Relaxed structures: P-3m1 La2O2S(0001) on Fm-3m BaTe(100)

5 cells of La2O2S(0001) on 3 of BaTe(100), with [1-100] along [001]; the film is strained by +4.2% and +0.3% in the plane and −1.8% along its normal. The learned potential PET-MAD placed the film on the substrate, for up to three pairs of terminations. DFT then relaxed up to 6 Å on each side of the interface, with the rest of the substrate held and the rest of the film rigid, and the same atoms of each slab alone.

The strained slab of P-3m1 La2O2S(0001) alone (30 La, 30 O and 15 S atoms), relaxed in r2SCAN+rVV10:
75
Lattice="4.9642 4.9642 0 -9.9285 4.9642 0 0 0 32" pbc="T T F"
O -2.894 3.06 6.738
O 1.08 4.046 6.738
O -9.841 5.043 6.738
O -5.874 6.035 6.738
O -1.895 7.024 6.738
La -0.557 2.411 7.276
La -7.508 4.399 7.276
La -3.535 5.388 7.276
La 0.433 6.384 7.276
La -6.516 8.367 7.276
S -5.197 3.73 9.191
S -1.225 4.722 9.191
S 2.746 5.715 9.191
S -8.175 6.708 9.191
S -4.204 7.701 9.191
La -2.884 3.065 11.1
La 1.088 4.058 11.1
La -9.833 5.05 11.1
La -5.862 6.043 11.1
La -1.891 7.036 11.1
O -0.578 2.391 11.722
O -7.527 4.377 11.722
O -3.556 5.37 11.722
O 0.415 6.363 11.722
O -6.535 8.348 11.722
O -2.874 3.074 13.475
O 1.097 4.067 13.475
O -9.824 5.06 13.475
O -5.853 6.053 13.475
O -1.881 7.045 13.475
La -0.567 2.402 14.092
La -7.517 4.388 14.092
La -3.545 5.381 14.092
La 0.426 6.374 14.092
La -6.524 8.359 14.092
S -5.199 3.723 16.001
S -1.228 4.716 16.001
S 2.744 5.708 16.001
S -8.178 6.701 16.001
S -4.206 7.694 16.001
La -2.882 3.062 17.91
La 1.089 4.055 17.91
La -9.832 5.048 17.91
La -5.861 6.04 17.91
La -1.889 7.033 17.91
O -0.578 2.391 18.527
O -7.527 4.377 18.527
O -3.556 5.37 18.527
O 0.415 6.363 18.527
O -6.535 8.348 18.527
O -2.874 3.074 20.281
O 1.097 4.067 20.281
O -9.824 5.06 20.281
O -5.853 6.053 20.281
O -1.881 7.045 20.281
La -0.575 2.398 20.895
La -7.525 4.384 20.895
La -3.553 5.376 20.895
La 0.418 6.369 20.895
La -6.532 8.355 20.895
S -5.208 3.72 22.827
S -1.236 4.713 22.827
S 2.735 5.706 22.827
S -8.186 6.699 22.827
S -4.215 7.691 22.827
La -2.891 3.06 24.761
La 1.08 4.053 24.761
La -9.841 5.045 24.761
La -5.87 6.038 24.761
La -1.898 7.031 24.761
O -0.562 2.409 25.301
O -7.512 4.395 25.301
O -3.54 5.388 25.301
O 0.431 6.38 25.301
O -6.519 8.366 25.301
